Relaxed surfaces of Mg5TeSe4 (R3m)

Miller indices refer to the conventional cell with roughly a = 3.9 Å, c = 47.6 Å. A slab's termination, or an adsorbate's site, needn't be the most stable one. Unless it was free, the lattice is the bulk crystal's, which may come from another functional.

A (01-12) slab (20 Mg, 16 Se and 4 Te atoms), relaxed in r2SCAN+rVV10 with the first 22 atoms held:
40
Lattice="3.9217 0 0 0 16.2373 0 0 0 29.7968" pbc="T T F"
Mg 0 7.293 11.422
Mg 1.961 0.965 11.674
Mg 0 10.447 11.866
Se 1.961 5.599 12.327
Te 0 15.285 12.547
Mg 0 3.895 13.23
Se 1.961 11.826 13.204
Se 0 8.555 13.886
Se 1.961 2.19 14.133
Mg 0 13.21 14.542
Mg 1.961 6.82 14.785
Mg 0 0.491 15.037
Mg 1.961 9.974 15.229
Se 0 5.125 15.69
Te 1.961 14.811 15.911
Mg 1.961 3.421 16.593
Se 0 11.353 16.567
Se 1.961 8.081 17.249
Se 0 1.716 17.496
Mg 1.961 12.736 17.905
Mg 0 6.346 18.148
Mg 1.961 0.018 18.4
Se 0 9.409 7.343
Mg 1.961 7.777 8.273
Mg 1.961 10.696 8.623
Se 0 5.961 9.006
Se 0 12.335 9.843
Mg 1.961 4.403 10.017
Se 0 2.56 10.742
Se 1.961 9.005 10.692
Mg 1.961 13.465 11.188
Mg 0 9.779 18.584
Se 1.961 4.733 19.102
Te 0 14.338 19.222
Mg 0 2.856 19.856
Se 1.961 10.878 19.972
Se 1.961 1.273 20.858
Mg 0 12.533 21.37
Mg 0 15.658 21.735
Te 1.961 13.889 22.945

A (11-20) slab (30 Mg, 24 Se and 6 Te atoms), relaxed in r2SCAN+rVV10 with the first 20 atoms held:
60
Lattice="6.7926 0 0 2.2642 16.0786 0 0 0 24.1243" pbc="T T F"
Mg 4.528 1.771 11.082
Se 2.264 3.327 11.082
Mg 6.793 4.89 11.082
Se 4.528 6.451 11.082
Mg 2.264 8.003 11.082
Se 6.793 9.595 11.082
Mg 2.264 11.188 11.082
Se 4.528 12.74 11.082
Mg 6.793 14.297 11.082
Te 2.264 16.073 11.082
Mg 1.132 1.771 13.043
Se 5.661 3.327 13.043
Mg 3.396 4.89 13.043
Se 1.132 6.451 13.043
Mg 5.661 8.003 13.043
Se 3.396 9.595 13.043
Mg 5.661 11.188 13.043
Se 7.925 12.74 13.043
Mg 3.396 14.297 13.043
Te 5.661 16.073 13.043
Te 8.496 15.98 6.317
Se 7.332 9.498 6.902
Se 4.443 12.689 7.099
Se 2.173 3.34 7.16
Se 4.682 6.466 7.169
Mg 6.546 14.218 7.229
Mg 4.322 1.726 7.292
Mg 6.8 4.888 7.483
Mg 2.507 7.947 7.502
Mg 2.363 11.153 7.544
Mg 3.07 14.535 8.453
Mg 5.914 8.101 8.871
Mg 3.454 4.913 8.976
Mg 1.129 1.895 9.082
Se 5.616 3.232 9.081
Mg 5.627 11.346 9.114
Se 7.887 12.811 9.087
Te 5.458 16.021 9.064
Se 1.199 6.418 9.174
Se 3.59 9.581 9.211
Se 6.987 9.581 14.913
Mg 4.525 1.895 15.042
Se 2.219 3.232 15.043
Se 4.595 6.418 14.951
Mg 2.231 11.346 15.01
Se 4.49 12.811 15.037
Mg 6.851 4.913 15.148
Te 8.854 16.021 15.06
Mg 2.518 8.101 15.253
Mg 6.466 14.535 15.672
Mg 3.404 4.888 16.641
Mg 5.903 7.947 16.622
Mg 5.759 11.153 16.58
Mg 0.926 1.726 16.832
Mg 3.15 14.218 16.895
Se 5.569 3.34 16.964
Se 1.286 6.466 16.956
Se 7.839 12.689 17.025
Se 3.936 9.498 17.223
Te 5.1 15.98 17.807

A (0 1 -1 11) slab (40 Mg, 32 Se and 8 Te atoms), relaxed in r2SCAN+rVV10 with the first 26 atoms held:
80
Lattice="7.8434 0 0 1.9609 20.3372 0 0 0 25.0605" pbc="T T F"
Se 1.961 6.606 10.682
Se 5.883 6.606 10.682
Mg 1.961 3.993 11.522
Mg 5.883 3.993 11.522
Te 3.922 9.934 11.828
Te 7.843 9.934 11.828
Mg 1.961 12.033 12.021
Mg 5.883 12.033 12.021
Se 3.922 13.956 12.078
Se 7.843 13.956 12.078
Mg 1.961 15.884 12.14
Mg 5.883 15.884 12.14
Se 3.922 17.812 12.201
Se 7.843 17.812 12.201
Se 1.961 1.347 12.337
Se 5.883 1.347 12.337
Mg 1.961 19.732 12.256
Mg 5.883 19.732 12.256
Mg 3.922 7.144 12.53
Mg 7.843 7.144 12.53
Se 3.922 4.527 13.367
Se 7.843 4.527 13.367
Mg 3.922 1.913 14.207
Mg 7.843 1.913 14.207
Te 1.961 7.855 14.513
Te 5.883 7.855 14.513
Mg 7.843 10.925 7.774
Se 3.919 8.275 7.905
Se 7.841 8.471 8.018
Te 2.061 12.212 8.85
Te 5.781 12.209 8.852
Mg 3.922 6.048 9.067
Mg 7.843 6.09 9.135
Mg 3.921 14.296 9.424
Se 1.948 16.095 9.363
Se 5.895 16.092 9.365
Se 3.922 3.411 9.548
Mg 2.127 9.162 9.529
Mg 5.712 9.163 9.526
Mg 7.842 14.108 9.456
Se 1.962 19.903 9.471
Se 5.883 19.888 9.476
Se 7.844 3.45 9.564
Mg 3.921 17.959 9.605
Mg 7.845 17.966 9.607
Mg 1.968 1.439 9.7
Mg 5.876 1.438 9.699
Mg 7.843 10.005 14.729
Se 1.975 11.909 14.72
Se 5.867 11.907 14.72
Mg 3.922 9.971 14.801
Se 1.961 15.71 14.778
Se 5.882 15.696 14.778
Mg 3.92 13.793 14.902
Mg 7.845 13.787 14.893
Mg 3.93 17.501 14.908
Mg 7.835 17.507 14.91
Se 1.962 19.594 14.917
Se 5.882 19.554 14.914
Mg 1.819 5.185 15.465
Mg 6.024 5.185 15.465
Se 1.941 2.275 16.171
Se 5.902 2.284 16.167
Mg 3.922 20.016 16.53
Mg 7.843 20.03 16.524
Mg 3.92 3.248 17.324
Mg 1.834 8.034 17.31
Mg 6.007 8.034 17.31
Mg 1.974 11.94 17.342
Mg 5.868 11.941 17.341
Mg 1.947 15.9 17.418
Mg 5.895 15.899 17.418
Te 3.921 5.848 17.522
Se 3.919 9.871 17.507
Se 7.841 10.033 17.486
Se 3.921 13.822 17.606
Se 7.844 13.863 17.59
Se 3.921 17.657 17.6
Se 7.843 17.683 17.602
Te 7.843 5.864 17.657

A (1 1 -2 30) slab (45 Mg, 36 Se and 9 Te atoms), relaxed in r2SCAN+rVV10 with the first 30 atoms held:
90
Lattice="6.7926 0 0 2.2642 25.3578 0 0 0 24.5275" pbc="T T F"
Se 4.528 2.013 10.929
Mg 3.396 4.516 10.89
Te 2.264 7.159 11.02
Se 6.793 17.318 11.04
Mg 7.925 19.818 10.996
Se 2.264 22.344 10.984
Mg 7.925 24.87 10.973
Se 4.528 12.305 11.111
Mg 5.661 14.812 11.075
Mg 3.396 9.802 11.151
Mg 6.793 3 12.133
Se 1.132 0.497 12.173
Mg 4.528 18.302 12.239
Se 5.661 20.828 12.228
Mg 4.528 23.354 12.216
Te 5.661 5.643 12.263
Mg 2.264 13.295 12.319
Se 3.396 15.802 12.283
Mg 6.793 8.286 12.394
Se 1.132 10.788 12.354
Mg 3.396 1.484 13.377
Se 6.793 24.338 13.416
Te 2.264 4.126 13.507
Se 6.793 14.286 13.526
Mg 7.925 16.786 13.483
Se 2.264 19.312 13.471
Mg 7.925 21.838 13.459
Mg 3.396 6.769 13.638
Se 4.528 9.272 13.597
Mg 5.661 11.779 13.562
Te 5.9 11.962 6.946
Se 1.232 6.576 7.128
Se 3.052 1.515 7.207
Se 3.246 21.835 7.249
Mg 7.079 9.191 7.344
Se 7.89 16.909 7.304
Mg 2.306 4.07 7.552
Mg 4.199 24.318 7.574
Mg 6.807 14.517 7.65
Mg 2.076 19.403 7.656
Se 4.545 4.935 8.414
Te 2.484 10.332 8.38
Se 6.602 0.002 8.501
Mg 5.235 2.276 8.452
Mg 3.282 7.451 8.452
Mg 3.758 12.818 8.627
Se 4.555 15.344 8.626
Se 6.718 20.338 8.571
Mg 7.994 22.724 8.625
Mg 5.835 17.759 8.686
Mg 6.786 6.025 9.475
Te 5.643 8.663 9.625
Mg 4.479 21.345 9.635
Mg 2.142 1.098 9.719
Se 1.015 3.534 9.715
Mg 6.885 11.402 9.73
Mg 2.273 16.333 9.679
Se 3.466 18.793 9.747
Se 5.652 23.83 9.683
Se 1.247 13.829 9.859
Se 3.273 12.783 14.738
Mg 4.428 15.203 14.711
Se 3.503 22.817 14.667
Se 5.683 17.817 14.768
Mg 4.544 20.298 14.818
Mg 2.346 25.226 14.848
Te 5.671 2.59 14.884
Se 1.049 7.819 14.925
Mg 2.244 10.304 14.954
Mg 6.843 5.239 15.057
Mg 8.051 18.894 15.844
Se 6.807 21.301 15.904
Mg 6.019 23.817 15.907
Mg 5.505 8.898 15.961
Se 6.799 11.369 16.041
Mg 7.517 14.024 15.989
Se 2.098 16.286 15.958
Te 2.493 0.947 16.148
Mg 3.31 3.812 16.057
Se 4.588 6.255 16.063
Mg 4.561 12.247 16.893
Mg 4.253 17.279 16.886
Mg 2.267 22.127 16.875
Mg 2.47 7.224 16.997
Mg 0.313 2.121 17.187
Se 5.339 14.777 17.25
Se 3.337 19.742 17.212
Se 3.461 9.767 17.312
Se 1.279 4.709 17.406
Te 8.162 24.682 17.597

A (01-18) slab (20 Mg, 16 Se and 4 Te atoms), relaxed in r2SCAN+rVV10 with the first 14 atoms held:
40
Lattice="3.9217 0 0 0 18.4539 0 0 0 26.7135" pbc="T T F"
Mg 0 15.552 11.211
Te 1.961 13.449 11.325
Mg 0 7.526 11.887
Mg 1.961 10.79 12.426
Se 0 5.027 13.078
Mg 1.961 3.083 13.283
Se 0 1.176 13.508
Se 1.961 8.322 13.635
Mg 1.961 17.714 13.728
Se 0 15.797 13.947
Mg 1.961 13.886 14.17
Te 0 11.782 14.285
Mg 1.961 5.859 14.846
Mg 0 9.123 15.386
Se 0 8.089 7.229
Se 0 4.286 7.64
Mg 1.961 6.218 7.564
Mg 1.961 2.418 8.042
Se 0 0.516 8.052
Te 0 15.06 8.137
Mg 1.961 17.042 8.397
Mg 1.961 8.835 8.869
Mg 0 12.714 9.564
Mg 0 4.643 10.314
Se 1.961 6.602 10.275
Se 0 10.148 10.444
Mg 0 0.85 10.719
Se 1.961 2.765 10.651
Se 1.961 17.407 11.07
Mg 0 1.423 16.078
Se 1.961 3.32 16.167
Se 0 6.75 16.439
Mg 0 16.055 16.545
Se 1.961 17.959 16.5
Se 1.961 14.113 16.93
Mg 0 12.187 17.076
Te 1.961 10.079 17.549
Mg 0 4.582 18.045
Mg 1.961 7.344 18.167
Se 1.961 5.271 19.522
